Relaxed structures: LaOI on PdSe2

In the stack, the two sheets are strained by up to about 3% to share a cell.

The stack (I20La20O20Pd10Se20), relaxed in r2SCAN+rVV10:
90
Lattice="12.903 0 0 0.1798 13.0359 0 0 0 25.1996" pbc="T T F"
Se 6.191 0.919 7.011
Se 11.231 1.634 7.038
Se 1.07 3.51 7.043
Se 6.115 4.247 7
Se 8.852 6.129 7.044
Se 0.977 6.843 7.024
Se 3.724 8.744 7.01
Se 8.75 9.455 7.045
Se 11.5 11.345 7.03
Se 3.637 12.065 7.029
Pd -0.001 -0.001 7.775
Pd 3.891 1.304 7.775
Pd 7.774 2.607 7.759
Pd 11.668 3.908 7.771
Pd 2.65 5.207 7.76
Pd 6.544 6.517 7.769
Pd 10.43 7.825 7.773
Pd 1.418 9.118 7.755
Pd 5.306 10.428 7.775
Pd 9.195 11.732 7.77
Se 9.448 0.974 8.49
Se 1.579 1.696 8.519
Se 4.352 3.587 8.473
Se 9.361 4.292 8.492
Se 12.107 6.193 8.49
Se 4.224 6.909 8.455
Se 6.982 8.791 8.519
Se 12.018 9.521 8.49
Se 1.855 11.389 8.471
Se 6.885 12.141 8.481
I 11.303 0.819 11.989
I 7.429 2.124 11.962
I 3.561 3.428 12.03
I 12.633 4.715 12
I 8.776 6.052 11.989
I 4.944 7.343 12.039
I 1.078 8.64 11.966
I 10.109 9.951 11.983
I 6.259 11.233 12.022
I 2.428 12.574 12.018
La 4.834 0.822 13.908
La 0.979 2.125 13.908
La 10.033 3.429 13.902
La 6.181 4.733 13.907
La 2.323 6.036 13.908
La 11.374 7.34 13.902
La 7.526 8.643 13.908
La 3.669 9.947 13.909
La 12.718 11.251 13.903
La 8.869 12.554 13.903
O 0.307 0.167 15.109
O 6.762 0.17 15.117
O 2.908 1.473 15.124
O 9.358 1.474 15.102
O 5.509 2.777 15.104
O 11.954 2.777 15.122
O 1.651 4.082 15.111
O 8.105 4.079 15.116
O 4.252 5.383 15.119
O 10.703 5.385 15.104
O 0.397 6.689 15.116
O 6.853 6.685 15.111
O 2.994 7.992 15.106
O 9.452 7.991 15.121
O 5.595 9.295 15.125
O 12.048 9.295 15.101
O 1.741 10.597 15.116
O 8.197 10.6 15.108
O 4.341 11.902 15.109
O 10.793 11.902 15.117
La 11.285 0.822 16.32
La 7.433 2.124 16.321
La 3.579 3.429 16.32
La 12.629 4.733 16.32
La 8.778 6.036 16.321
La 4.924 7.34 16.319
La 1.07 8.644 16.32
La 10.121 9.947 16.32
La 6.269 11.25 16.32
La 2.415 12.554 16.32
I 4.836 0.822 18.228
I 0.982 2.125 18.228
I 10.032 3.429 18.228
I 6.18 4.732 18.228
I 2.327 6.036 18.228
I 11.377 7.34 18.228
I 7.524 8.643 18.228
I 3.671 9.947 18.228
I 12.721 11.25 18.228
I 8.869 12.554 18.228
